Relaxed crystal structures

Li2CoRuSb2 (P-4m2), relaxed in PBEsol:
{"group": "P-4m2", "cell": {"a": 4.067, "c": 6.289}, "sites": [["Li", "2g", 0, 0.5, 0.6991], ["Co", "1a", 0, 0, 0], ["Ru", "1b", 0.5, 0.5, 0], ["Sb", "2g", 0, 0.5, 0.2447]]}
